Relaxed structures from a DFT study of the reaction Hf-O-H* + SiH3(NiPr2) → Hf-O-SiH3* + HNiPr2 (next cycle's ligand exchange; following O-H* + HfCl4 → O-HfCl3* + HCl and then O-HfCl3* + H2O → O-HfCl2(OH)* + HCl and then O-HfCl2(OH)* + H2O → O-HfCl(OH)2* + HCl and then O-HfCl(OH)2* + H2O → O-Hf(OH)3* + HCl; the grafted Hf is bonded to one O and one OH of the surface) on α-cristobalite SiO2(101) with 4.9 single silanols per nm²

They can include metastable forms and reference structures, such as a clean host or a free molecule. Learned potentials proposed many of the starting structures, and made any amorphous part.

A slab (C6H35HfNO67Si33), relaxed in r2SCAN+rVV10 with the first 40 atoms held:
143
Lattice="12.8567 0 0 -2.0524 12.6918 0 0 0 27.5" pbc="T T F"
H 7.08 2.814 6
H 3.353 5.987 6
H -0.375 9.16 6
H 8.755 12.333 6
H 1.73 0.184 6.474
H 10.859 3.357 6.474
H 7.132 6.53 6.474
H 3.405 9.703 6.474
O 5.86 1.102 7.332
O 2.133 4.275 7.332
O 11.262 7.448 7.332
O 7.535 10.621 7.332
Si 6.589 2.542 7.355
Si 2.862 5.715 7.355
Si -0.866 8.888 7.355
Si 8.264 12.061 7.355
Si 2.254 0.294 7.843
O 9.266 0.518 7.774
Si 11.383 3.467 7.843
O 5.539 3.691 7.774
Si 7.656 6.64 7.843
O 1.812 6.864 7.774
Si 3.929 9.813 7.843
O 10.942 10.037 7.774
O 0 2.816 7.898
O 9.129 5.989 7.898
O 5.402 9.162 7.898
O 1.675 12.335 7.898
Si 5.232 0.017 8.345
O 2.383 1.84 8.29
Si 1.505 3.19 8.345
O 11.512 5.013 8.29
Si 10.634 6.363 8.345
O 7.785 8.186 8.29
Si 6.907 9.536 8.345
O 4.058 11.358 8.29
O 7.806 2.577 8.414
O 4.078 5.75 8.414
O 0.351 8.923 8.414
O 9.48 12.096 8.414
Si 9.108 1.721 8.849
Si 1.649 8.062 8.847
Si 10.78 11.239 8.85
O 10.408 2.677 8.864
Si 5.377 4.892 8.855
O 6.68 5.848 8.863
O 2.951 9.02 8.866
O -0.773 12.192 8.864
O 5.242 0.669 9.823
O 1.555 3.841 9.816
O 10.644 7.002 9.828
O 6.916 10.153 9.839
O 8.941 1.136 10.348
O 1.438 7.453 10.326
O 10.579 10.671 10.348
O 5.186 4.324 10.354
O 0.118 2.147 11.196
O 1.796 11.668 11.239
Si 4.589 0.415 11.274
Si 0.889 3.572 11.254
O 9.199 5.366 11.28
Si 10.002 6.771 11.289
O 5.484 8.511 11.327
Si 6.293 9.908 11.304
O -0.156 4.757 11.583
O 9.007 7.991 11.648
O 3.572 1.601 11.663
O 5.287 11.128 11.664
Si 1.949 7.639 11.849
Si 9.455 1.376 11.865
Si 5.681 4.517 11.886
Si -1.743 10.872 11.863
O -0.282 10.22 12.045
O 10.918 0.752 12.121
O 7.149 3.878 12.091
O 3.418 7.011 12.053
O 9.558 2.94 12.225
O 2.087 9.205 12.213
O -1.605 12.436 12.245
Si 12.472 1.122 12.349
O 5.812 6.077 12.284
Si 1.262 10.591 12.335
O 5.789 0.451 12.37
O 2.032 3.588 12.393
Si 8.68 4.291 12.38
O 11.183 6.761 12.395
Si 4.937 7.429 12.416
O 7.467 9.95 12.414
Si -0.366 5.874 12.739
Si 5.072 12.325 12.717
O 8.402 0.603 12.831
Si 3.356 2.747 12.803
O 4.642 3.731 12.842
O 0.915 6.86 12.818
Si 8.81 9.122 12.794
O 10.078 10.121 12.852
O -0.159 1.831 13.801
O 1.522 11.207 13.791
O 8.813 4.898 13.876
O 5.163 8 13.91
H 0.73 1.756 14.177
O 3.014 2.112 14.245
H -0.406 4.214 14.234
O -0.68 5.136 14.156
H 9.7 5.087 14.203
O 4.736 11.692 14.211
O 8.672 8.488 14.277
H 7.893 7.947 14.447
H 4.57 8.609 14.394
H 5.246 10.928 14.516
H -0.791 8.46 14.739
H 3.698 1.63 14.763
H -0.776 11.645 15.145
H 10.396 12.192 15.146
H 0.234 7.21 15.432
H 0.773 8.893 15.445
Hf 2.627 11.401 15.379
H 5.73 1.198 15.544
H 10.616 9.728 15.478
O 4.928 0.676 15.6
C -0.095 8.241 15.554
O 3.828 9.773 15.594
C -1.671 11.757 15.761
H 8.626 10.879 16.249
H 10.158 7.679 16.293
H 3.614 9.159 16.301
C 10.729 10.415 16.317
H -1.445 12.462 16.566
O 1.398 11.014 16.762
H 11.242 6.428 16.896
C -0.751 8.404 16.92
H 0.496 10.621 16.919
C 9.36 10.54 16.983
C 10.914 7.457 17.05
N -1.088 9.826 17.212
H 9.02 9.584 17.384
H -0.007 8.124 17.676
H 9.377 11.272 17.796
H 10.451 7.526 18.037
Si -1.1 10.248 18.906
H -1.231 11.718 19.029
H 0.196 9.795 19.463
H 10.667 9.616 19.7

A slab (C6H35HfNO67Si33), relaxed in r2SCAN+rVV10 with the first 40 atoms held:
143
Lattice="12.8567 0 0 -2.0524 12.6918 0 0 0 27.5" pbc="T T F"
H 7.08 2.814 6
H 3.353 5.987 6
H -0.375 9.16 6
H 8.755 12.333 6
H 1.73 0.184 6.474
H 10.859 3.357 6.474
H 7.132 6.53 6.474
H 3.405 9.703 6.474
O 5.86 1.102 7.332
O 2.133 4.275 7.332
O 11.262 7.448 7.332
O 7.535 10.621 7.332
Si 6.589 2.542 7.355
Si 2.862 5.715 7.355
Si -0.866 8.888 7.355
Si 8.264 12.061 7.355
Si 2.254 0.294 7.843
O 9.266 0.518 7.774
Si 11.383 3.467 7.843
O 5.539 3.691 7.774
Si 7.656 6.64 7.843
O 1.812 6.864 7.774
Si 3.929 9.813 7.843
O 10.942 10.037 7.774
O 0 2.816 7.898
O 9.129 5.989 7.898
O 5.402 9.162 7.898
O 1.675 12.335 7.898
Si 5.232 0.017 8.345
O 2.383 1.84 8.29
Si 1.505 3.19 8.345
O 11.512 5.013 8.29
Si 10.634 6.363 8.345
O 7.785 8.186 8.29
Si 6.907 9.536 8.345
O 4.058 11.358 8.29
O 7.806 2.577 8.414
O 4.078 5.75 8.414
O 0.351 8.923 8.414
O 9.48 12.096 8.414
Si 9.108 1.721 8.849
Si 1.649 8.062 8.848
Si 10.779 11.239 8.849
O 10.408 2.677 8.864
Si 5.376 4.892 8.854
O 6.68 5.847 8.863
O 2.951 9.02 8.865
O -0.773 12.192 8.865
O 5.246 0.671 9.822
O 1.552 3.837 9.82
O 10.647 6.999 9.83
O 6.914 10.158 9.836
O 8.943 1.137 10.348
O 1.443 7.45 10.327
O 10.573 10.67 10.346
O 5.181 4.32 10.352
O 0.105 2.166 11.218
O 1.773 11.688 11.228
Si 4.583 0.425 11.27
Si 0.89 3.584 11.262
O 9.196 5.373 11.285
Si 10.001 6.776 11.29
O 5.476 8.518 11.317
Si 6.285 9.914 11.297
O -0.135 4.788 11.59
O 9.007 8 11.638
O 3.574 1.619 11.653
O 5.28 11.137 11.652
Si 1.951 7.659 11.848
Si 9.452 1.38 11.867
Si 5.68 4.519 11.881
Si -1.751 10.875 11.861
O -0.291 10.218 12.038
O 10.913 0.754 12.132
O 7.147 3.878 12.086
O 3.415 7.023 12.071
O 9.556 2.944 12.225
O 2.096 9.23 12.182
O -1.608 12.439 12.238
O 5.811 6.082 12.268
Si 1.253 10.603 12.32
O 5.776 0.448 12.374
Si 12.468 1.124 12.361
O 2.034 3.595 12.401
Si 8.675 4.294 12.381
O 11.176 6.765 12.403
Si 4.941 7.435 12.413
O 7.458 9.958 12.407
Si -0.358 5.901 12.746
Si 5.066 12.328 12.712
O 8.392 0.609 12.828
Si 3.359 2.753 12.804
O 4.642 3.74 12.845
O 0.904 6.913 12.833
Si 8.8 9.128 12.786
O 10.066 10.129 12.85
O -0.158 1.812 13.821
O 1.511 11.209 13.78
O 8.796 4.897 13.88
O 5.193 8.004 13.902
H 0.736 1.74 14.187
O 3.021 2.106 14.241
H 9.677 5.112 14.208
O -0.649 5.165 14.168
O 4.741 11.681 14.204
H -0.361 4.248 14.253
O 8.643 8.486 14.264
H 7.84 7.98 14.43
H 4.6 8.61 14.396
H 5.26 10.918 14.496
H 3.701 1.611 14.755
H -0.711 11.759 15.304
H 10.437 12.215 15.307
H 10.785 9.745 15.359
Hf 2.634 11.369 15.359
O 4.913 0.643 15.606
H 5.705 1.182 15.608
H -0.314 8.49 15.572
O 3.836 9.736 15.556
C -1.627 11.753 15.898
H 10.251 7.672 16.014
H 11.42 6.374 16.245
H 3.605 9.112 16.25
H 8.703 10.677 16.163
C 10.825 10.335 16.278
C 11.082 7.336 16.633
C -0.615 8.329 16.617
O 1.414 10.938 16.734
H 0.931 6.864 16.829
H -1.465 12.372 16.784
C 9.429 10.319 16.895
H 0.52 10.521 16.897
N -0.989 9.676 17.131
H 9.131 9.315 17.196
C 0.583 7.752 17.359
H 1.4 8.472 17.423
H 10.722 7.187 17.655
H 9.372 10.978 17.766
H 0.318 7.444 18.374
Si -1.074 9.949 18.857
H -1.441 11.369 19.054
H 0.256 9.706 19.455
H 10.791 9.1 19.573

A slab (C6H35HfNO67Si33), relaxed in r2SCAN+rVV10 with the first 40 atoms held:
143
Lattice="12.8567 0 0 -2.0524 12.6918 0 0 0 27.5" pbc="T T F"
H 7.08 2.814 6
H 3.353 5.987 6
H -0.375 9.16 6
H 8.755 12.333 6
H 1.73 0.184 6.474
H 10.859 3.357 6.474
H 7.132 6.53 6.474
H 3.405 9.703 6.474
O 5.86 1.102 7.332
O 2.133 4.275 7.332
O 11.262 7.448 7.332
O 7.535 10.621 7.332
Si 6.589 2.542 7.355
Si 2.862 5.715 7.355
Si -0.866 8.888 7.355
Si 8.264 12.061 7.355
Si 2.254 0.294 7.843
O 9.266 0.518 7.774
Si 11.383 3.467 7.843
O 5.539 3.691 7.774
Si 7.656 6.64 7.843
O 1.812 6.864 7.774
Si 3.929 9.813 7.843
O 10.942 10.037 7.774
O 0 2.816 7.898
O 9.129 5.989 7.898
O 5.402 9.162 7.898
O 1.675 12.335 7.898
Si 5.232 0.017 8.345
O 2.383 1.84 8.29
Si 1.505 3.19 8.345
O 11.512 5.013 8.29
Si 10.634 6.363 8.345
O 7.785 8.186 8.29
Si 6.907 9.536 8.345
O 4.058 11.358 8.29
O 7.806 2.577 8.414
O 4.078 5.75 8.414
O 0.351 8.923 8.414
O 9.48 12.096 8.414
Si 9.108 1.721 8.849
Si 1.649 8.062 8.848
O 10.408 2.677 8.864
Si 5.376 4.892 8.855
O 6.68 5.848 8.863
O 2.951 9.02 8.865
Si 10.78 11.239 8.85
O -0.774 12.192 8.864
O 5.242 0.668 9.823
O 1.555 3.841 9.816
O 10.643 7.002 9.828
O 6.916 10.154 9.838
O 8.94 1.135 10.347
O 1.44 7.453 10.327
O 10.579 10.671 10.349
O 5.185 4.322 10.353
O 0.114 2.151 11.194
O 1.792 11.671 11.239
Si 4.587 0.417 11.274
Si 0.888 3.574 11.253
O 9.196 5.371 11.282
Si 10.001 6.774 11.29
O 5.482 8.515 11.326
Si 6.292 9.91 11.303
O -0.155 4.762 11.581
O 9.008 7.996 11.647
O 3.572 1.605 11.66
O 5.286 11.133 11.66
Si 9.453 1.378 11.864
Si 5.681 4.518 11.884
Si 1.949 7.641 11.85
Si -1.745 10.875 11.865
O -0.284 10.222 12.048
O 10.916 0.752 12.121
O 7.148 3.877 12.092
O 3.418 7.014 12.059
O 9.558 2.942 12.222
O 2.086 9.209 12.211
O -1.606 12.439 12.243
Si 12.47 1.125 12.348
O 5.812 6.079 12.278
Si 1.261 10.594 12.336
O 5.786 0.452 12.372
O 2.03 3.589 12.393
Si 8.679 4.292 12.38
O 11.182 6.763 12.395
Si 4.939 7.431 12.416
O 7.465 9.954 12.413
Si -0.367 5.876 12.739
Si 5.071 12.327 12.716
O 8.4 0.606 12.831
Si 3.355 2.749 12.802
O 4.64 3.734 12.841
O 0.914 6.863 12.819
Si 8.808 9.126 12.794
O 10.075 10.126 12.853
O -0.162 1.835 13.8
O 1.524 11.21 13.791
O 8.811 4.896 13.879
O 5.173 8 13.909
H 0.727 1.759 14.176
O 3.013 2.112 14.243
H -0.411 4.211 14.229
O -0.681 5.135 14.154
H 9.698 5.09 14.204
O 4.738 11.689 14.209
O 8.665 8.492 14.277
H 7.878 7.963 14.448
H 4.579 8.606 14.397
H 5.25 10.925 14.511
H -0.809 8.454 14.746
H 3.698 1.629 14.761
H -0.761 11.654 15.148
H 10.415 12.212 15.144
H 0.213 7.205 15.445
H 0.758 8.886 15.444
Hf 2.635 11.4 15.376
H 10.617 9.747 15.476
O 4.929 0.674 15.601
H 5.724 1.208 15.578
C -0.112 8.238 15.56
O 3.834 9.77 15.589
C -1.657 11.772 15.761
H 8.632 10.909 16.241
H 10.14 7.696 16.306
H 3.61 9.157 16.296
C 10.733 10.433 16.316
H -1.429 12.474 16.568
O 1.41 11.002 16.762
H 11.214 6.441 16.919
C -0.765 8.413 16.927
H 0.506 10.618 16.918
C 9.363 10.567 16.977
C 10.893 7.475 17.065
N -1.09 9.838 17.212
H 9.016 9.616 17.38
H -0.021 8.131 17.683
H 9.381 11.303 17.788
H 10.432 7.554 18.051
Si -1.094 10.271 18.902
H -1.209 11.743 19.015
H 0.199 9.809 19.459
H 10.67 9.657 19.706

A slab (H20HfO67Si33), relaxed in r2SCAN+rVV10 with the first 40 atoms held:
121
Lattice="12.8567 0 0 -2.0524 12.6918 0 0 0 27.5" pbc="T T F"
H 7.08 2.814 6
H 3.353 5.987 6
H -0.375 9.16 6
H 8.755 12.333 6
H 1.73 0.184 6.474
H 10.859 3.357 6.474
H 7.132 6.53 6.474
H 3.405 9.703 6.474
O 5.86 1.102 7.332
O 2.133 4.275 7.332
O 11.262 7.448 7.332
O 7.535 10.621 7.332
Si 6.589 2.542 7.355
Si 2.862 5.715 7.355
Si -0.866 8.888 7.355
Si 8.264 12.061 7.355
Si 2.254 0.294 7.843
O 9.266 0.518 7.774
Si 11.383 3.467 7.843
O 5.539 3.691 7.774
Si 7.656 6.64 7.843
O 1.812 6.864 7.774
Si 3.929 9.813 7.843
O 10.942 10.037 7.774
O 0 2.816 7.898
O 9.129 5.989 7.898
O 5.402 9.162 7.898
O 1.675 12.335 7.898
Si 5.232 0.017 8.345
O 2.383 1.84 8.29
Si 1.505 3.19 8.345
O 11.512 5.013 8.29
Si 10.634 6.363 8.345
O 7.785 8.186 8.29
Si 6.907 9.536 8.345
O 4.058 11.358 8.29
O 7.806 2.577 8.414
O 4.078 5.75 8.414
O 0.351 8.923 8.414
O 9.48 12.096 8.414
Si 9.108 1.721 8.849
Si 1.648 8.062 8.848
Si 10.78 11.238 8.849
O 10.408 2.677 8.864
Si 5.377 4.892 8.853
O 6.679 5.848 8.863
O 2.951 9.02 8.865
O -0.774 12.193 8.864
O 5.244 0.663 9.826
O 1.543 3.837 9.82
O 10.639 7.012 9.823
O 6.921 10.155 9.837
O 8.944 1.137 10.35
O 5.187 4.316 10.349
O 1.442 7.455 10.329
O 10.581 10.663 10.343
O 0.11 2.169 11.235
Si 4.582 0.428 11.276
Si 0.886 3.591 11.268
O 9.204 5.375 11.274
Si 9.996 6.787 11.284
O 5.467 8.528 11.317
Si 6.293 9.914 11.299
O 1.771 11.693 11.262
O -0.14 4.79 11.603
O 8.993 8 11.642
O 5.291 11.146 11.643
O 3.582 1.63 11.653
Si 9.461 1.384 11.866
Si 5.691 4.525 11.876
Si 1.951 7.655 11.851
Si -1.751 10.869 11.861
O -0.289 10.215 12.049
O 10.918 0.753 12.131
O 7.157 3.884 12.088
O 3.416 7.019 12.064
O 9.565 2.948 12.22
O 2.099 9.227 12.194
O -1.601 12.435 12.226
O 5.82 6.089 12.252
Si 1.25 10.594 12.34
O 5.778 0.449 12.38
Si 12.473 1.116 12.369
O 2.04 3.61 12.398
Si 8.688 4.301 12.376
O 11.18 6.788 12.384
Si 4.941 7.435 12.405
O 7.453 9.952 12.42
Si -0.37 5.914 12.75
Si 5.076 12.336 12.699
O 8.397 0.618 12.83
Si 3.365 2.77 12.797
O 4.652 3.75 12.844
O 0.908 6.906 12.834
Si 8.801 9.124 12.802
O 10.061 10.132 12.843
O -0.154 1.778 13.839
O 1.514 11.185 13.814
O 8.819 4.909 13.871
O 5.188 7.99 13.9
H 0.749 1.738 14.185
O 3.031 2.122 14.237
H 9.705 5.109 14.196
O -0.708 5.203 14.172
O 4.751 11.669 14.192
H -0.36 4.318 14.322
O 8.665 8.485 14.278
H 7.905 7.92 14.443
H 4.602 8.601 14.391
H 5.298 10.921 14.475
H 3.723 1.634 14.735
Hf 2.707 11.394 15.325
O 4.974 0.663 15.542
H 5.742 1.233 15.598
O 3.86 9.747 15.563
H 3.639 9.136 16.271
O 1.579 11.029 16.841
H -0.729 10.212 17.562
Si 0.523 10.822 18.068
H 0.214 12.129 18.698
H 1.124 9.926 19.088

A slab (H20HfO67Si33), relaxed in r2SCAN+rVV10 with the first 40 atoms held:
121
Lattice="12.8567 0 0 -2.0524 12.6918 0 0 0 27.5" pbc="T T F"
H 7.08 2.814 6
H 3.353 5.987 6
H -0.375 9.16 6
H 8.755 12.333 6
H 1.73 0.184 6.474
H 10.859 3.357 6.474
H 7.132 6.53 6.474
H 3.405 9.703 6.474
O 5.86 1.102 7.332
O 2.133 4.275 7.332
O 11.262 7.448 7.332
O 7.535 10.621 7.332
Si 6.589 2.542 7.355
Si 2.862 5.715 7.355
Si -0.866 8.888 7.355
Si 8.264 12.061 7.355
Si 2.254 0.294 7.843
O 9.266 0.518 7.774
Si 11.383 3.467 7.843
O 5.539 3.691 7.774
Si 7.656 6.64 7.843
O 1.812 6.864 7.774
Si 3.929 9.813 7.843
O 10.942 10.037 7.774
O 0 2.816 7.898
O 9.129 5.989 7.898
O 5.402 9.162 7.898
O 1.675 12.335 7.898
Si 5.232 0.017 8.345
O 2.383 1.84 8.29
Si 1.505 3.19 8.345
O 11.512 5.013 8.29
Si 10.634 6.363 8.345
O 7.785 8.186 8.29
Si 6.907 9.536 8.345
O 4.058 11.358 8.29
O 7.806 2.577 8.414
O 4.078 5.75 8.414
O 0.351 8.923 8.414
O 9.48 12.096 8.414
Si 9.108 1.721 8.848
Si 1.649 8.062 8.849
Si 10.78 11.238 8.85
O 10.408 2.677 8.864
Si 5.376 4.892 8.855
O 6.68 5.847 8.863
O 2.951 9.02 8.865
O -0.774 12.193 8.863
O 5.248 0.66 9.827
O 1.544 3.841 9.818
O 10.636 7.005 9.827
O 6.923 10.156 9.836
O 8.943 1.137 10.346
O 1.443 7.462 10.333
O 10.585 10.663 10.344
O 5.18 4.32 10.352
O 0.111 2.167 11.225
Si 4.585 0.416 11.274
Si 0.883 3.591 11.262
O 9.21 5.368 11.293
Si 9.997 6.782 11.291
O 5.482 8.508 11.305
Si 6.291 9.904 11.295
O 1.772 11.683 11.254
O 3.582 1.617 11.649
O -0.144 4.787 11.601
O 8.995 7.997 11.648
O 5.275 11.124 11.639
Si 9.459 1.373 11.864
Si 5.687 4.519 11.88
Si 1.951 7.657 11.857
Si -1.751 10.87 11.864
O 10.921 0.749 12.121
O 7.153 3.877 12.077
O 3.417 7.023 12.065
O -0.29 10.216 12.059
O 9.555 2.935 12.232
O 2.095 9.226 12.214
O -1.598 12.437 12.227
O 5.813 6.079 12.27
Si 1.25 10.598 12.347
O 5.777 0.433 12.384
Si 12.473 1.117 12.361
O 2.039 3.607 12.391
Si 8.681 4.289 12.385
O 11.185 6.789 12.388
Si 4.943 7.433 12.407
O 7.451 9.951 12.417
Si 5.075 12.316 12.697
O 8.406 0.582 12.817
Si 3.36 2.762 12.785
O 4.65 3.735 12.845
Si -0.368 5.91 12.752
O 0.912 6.898 12.836
Si 8.799 9.126 12.802
O 10.059 10.135 12.844
O -0.156 1.788 13.829
O 1.516 11.212 13.811
O 8.797 4.89 13.885
O 5.191 8.014 13.891
H 0.747 1.745 14.173
O 3.008 2.109 14.224
H 9.677 5.102 14.216
O -0.7 5.191 14.171
O 4.756 11.639 14.188
H -0.378 4.292 14.299
O 8.659 8.491 14.28
H 7.882 7.948 14.448
H 4.581 8.592 14.397
H 5.297 10.881 14.453
H 3.684 1.587 14.696
H 7.012 2.135 14.746
Hf 2.714 11.4 15.327
O 5.058 0.667 15.534
O 3.822 9.718 15.55
Si 6.144 1.842 15.911
H 5.411 3.071 16.302
H 3.577 9.125 16.266
O 1.627 11.069 16.86
H 6.992 1.391 17.046
H 1.053 11.331 17.575

A slab (H20HfO67Si33), relaxed in r2SCAN+rVV10 with the first 40 atoms held:
121
Lattice="12.8567 0 0 -2.0524 12.6918 0 0 0 27.5" pbc="T T F"
H 7.08 2.814 6
H 3.353 5.987 6
H -0.375 9.16 6
H 8.755 12.333 6
H 1.73 0.184 6.474
H 10.859 3.357 6.474
H 7.132 6.53 6.474
H 3.405 9.703 6.474
O 5.86 1.102 7.332
O 2.133 4.275 7.332
O 11.262 7.448 7.332
O 7.535 10.621 7.332
Si 6.589 2.542 7.355
Si 2.862 5.715 7.355
Si -0.866 8.888 7.355
Si 8.264 12.061 7.355
Si 2.254 0.294 7.843
O 9.266 0.518 7.774
Si 11.383 3.467 7.843
O 5.539 3.691 7.774
Si 7.656 6.64 7.843
O 1.812 6.864 7.774
Si 3.929 9.813 7.843
O 10.942 10.037 7.774
O 0 2.816 7.898
O 9.129 5.989 7.898
O 5.402 9.162 7.898
O 1.675 12.335 7.898
Si 5.232 0.017 8.345
O 2.383 1.84 8.29
Si 1.505 3.19 8.345
O 11.512 5.013 8.29
Si 10.634 6.363 8.345
O 7.785 8.186 8.29
Si 6.907 9.536 8.345
O 4.058 11.358 8.29
O 7.806 2.577 8.414
O 4.078 5.75 8.414
O 0.351 8.923 8.414
O 9.48 12.096 8.414
Si 9.108 1.721 8.848
Si 1.649 8.062 8.849
Si 10.78 11.238 8.85
O 10.408 2.677 8.864
Si 5.376 4.892 8.854
O 6.68 5.847 8.863
O 2.951 9.02 8.865
O -0.774 12.193 8.863
O 5.247 0.662 9.826
O 1.544 3.841 9.819
O 10.637 7.005 9.826
O 6.922 10.157 9.836
O 8.943 1.136 10.347
O 1.443 7.461 10.332
O 10.586 10.663 10.344
O 5.18 4.319 10.351
O 0.11 2.168 11.226
Si 4.585 0.419 11.274
Si 0.883 3.591 11.263
O 9.209 5.37 11.293
Si 9.998 6.784 11.291
O 5.479 8.513 11.309
Si 6.291 9.908 11.295
O 1.773 11.685 11.253
O 3.581 1.619 11.65
O -0.143 4.788 11.602
O 8.996 7.999 11.646
O 5.277 11.13 11.639
Si 9.458 1.374 11.865
Si 5.687 4.52 11.878
Si 1.952 7.657 11.855
Si -1.75 10.871 11.864
O 10.919 0.749 12.123
O 7.153 3.878 12.076
O 3.418 7.022 12.065
O -0.288 10.218 12.059
O 9.556 2.937 12.229
O 2.097 9.227 12.209
O -1.599 12.438 12.227
O 5.815 6.081 12.265
Si 1.252 10.598 12.345
O 5.777 0.438 12.382
Si 12.472 1.118 12.362
O 2.038 3.606 12.393
Si 8.681 4.29 12.385
O 11.185 6.79 12.387
Si 4.944 7.433 12.406
O 7.452 9.953 12.416
Si 5.073 12.32 12.699
O 8.404 0.588 12.82
Si 3.361 2.764 12.785
O 4.648 3.74 12.844
Si -0.368 5.911 12.751
O 0.912 6.9 12.836
Si 8.8 9.127 12.801
O 10.06 10.135 12.844
O -0.156 1.788 13.83
O 1.523 11.21 13.81
O 8.796 4.89 13.885
O 5.193 8.007 13.894
H 0.748 1.749 14.172
O 3.012 2.112 14.226
H 9.676 5.106 14.215
O -0.699 5.193 14.172
O 4.749 11.645 14.187
H -0.379 4.294 14.301
O 8.658 8.491 14.279
H 7.877 7.954 14.448
H 4.59 8.593 14.397
H 5.291 10.892 14.463
H 3.685 1.586 14.699
H 6.9 2.209 14.697
Hf 2.705 11.39 15.338
O 5.045 0.656 15.552
O 3.839 9.726 15.563
Si 6.158 1.811 15.917
H 3.608 9.128 16.278
H 5.462 2.992 16.48
H 7.119 1.279 16.917
O 1.603 11.041 16.852
H 0.936 11.197 17.514

A slab (H20HfO67Si33), relaxed in r2SCAN+rVV10 with the first 40 atoms held:
121
Lattice="12.8567 0 0 -2.0524 12.6918 0 0 0 27.5" pbc="T T F"
H 7.08 2.814 6
H 3.353 5.987 6
H -0.375 9.16 6
H 8.755 12.333 6
H 1.73 0.184 6.474
H 10.859 3.357 6.474
H 7.132 6.53 6.474
H 3.405 9.703 6.474
O 5.86 1.102 7.332
O 2.133 4.275 7.332
O 11.262 7.448 7.332
O 7.535 10.621 7.332
Si 6.589 2.542 7.355
Si 2.862 5.715 7.355
Si -0.866 8.888 7.355
Si 8.264 12.061 7.355
Si 2.254 0.294 7.843
O 9.266 0.518 7.774
Si 11.383 3.467 7.843
O 5.539 3.691 7.774
Si 7.656 6.64 7.843
O 1.812 6.864 7.774
Si 3.929 9.813 7.843
O 10.942 10.037 7.774
O 0 2.816 7.898
O 9.129 5.989 7.898
O 5.402 9.162 7.898
O 1.675 12.335 7.898
Si 5.232 0.017 8.345
O 2.383 1.84 8.29
Si 1.505 3.19 8.345
O 11.512 5.013 8.29
Si 10.634 6.363 8.345
O 7.785 8.186 8.29
Si 6.907 9.536 8.345
O 4.058 11.358 8.29
O 7.806 2.577 8.414
O 4.078 5.75 8.414
O 0.351 8.923 8.414
O 9.48 12.096 8.414
Si 9.108 1.721 8.849
Si 1.649 8.062 8.848
Si 10.78 11.238 8.85
O 10.408 2.677 8.864
Si 5.377 4.892 8.853
O 6.679 5.848 8.863
O 2.951 9.02 8.865
O -0.774 12.193 8.863
O 5.245 0.665 9.825
O 1.541 3.837 9.821
O 10.638 7.01 9.824
O 6.923 10.157 9.836
O 8.944 1.135 10.348
O 5.184 4.317 10.349
O 1.445 7.456 10.329
O 10.584 10.659 10.342
O 0.101 2.18 11.241
Si 4.581 0.432 11.274
Si 0.884 3.597 11.27
O 9.203 5.384 11.289
Si 9.997 6.795 11.288
O 5.471 8.532 11.319
Si 6.294 9.92 11.298
O 1.767 11.699 11.257
O 3.583 1.636 11.65
O -0.135 4.802 11.605
O 8.997 8.012 11.641
O 5.29 11.151 11.637
Si 1.955 7.662 11.85
Si 9.46 1.385 11.864
Si 5.69 4.526 11.875
Si -1.749 10.873 11.86
O 10.916 0.752 12.132
O 7.156 3.883 12.081
O 3.42 7.025 12.066
O -0.287 10.218 12.054
O 9.565 2.95 12.213
O 2.104 9.235 12.188
O -1.599 12.441 12.214
O 5.822 6.091 12.25
Si 1.252 10.601 12.338
O 5.776 0.45 12.38
Si 12.471 1.118 12.37
O 2.039 3.613 12.399
Si 8.685 4.3 12.379
O 11.183 6.8 12.384
Si 4.946 7.437 12.406
O 7.454 9.962 12.419
Si 5.074 12.338 12.697
O 8.394 0.622 12.829
Si 3.365 2.774 12.796
O 4.651 3.755 12.844
Si -0.366 5.927 12.751
O 0.913 6.917 12.835
Si 8.802 9.134 12.802
O 10.063 10.142 12.845
O -0.154 1.767 13.845
O 1.523 11.193 13.81
O 8.805 4.891 13.882
O 5.195 7.991 13.902
H 0.748 1.723 14.19
O 3.032 2.123 14.236
H 9.686 5.103 14.212
O -0.706 5.221 14.175
O 4.751 11.665 14.187
H -0.327 4.354 14.349
O 8.661 8.493 14.277
H 7.883 7.954 14.446
H 4.605 8.596 14.394
H 5.301 10.922 14.472
H 3.728 1.64 14.732
Hf 2.71 11.4 15.328
O 4.986 0.665 15.547
H 5.75 1.239 15.62
O 3.86 9.754 15.577
H 3.64 9.147 16.289
O 1.564 11.045 16.833
H -0.924 10.871 17.378
Si 0.425 10.902 17.993
H 0.645 9.645 18.751
H 0.512 12.048 18.93
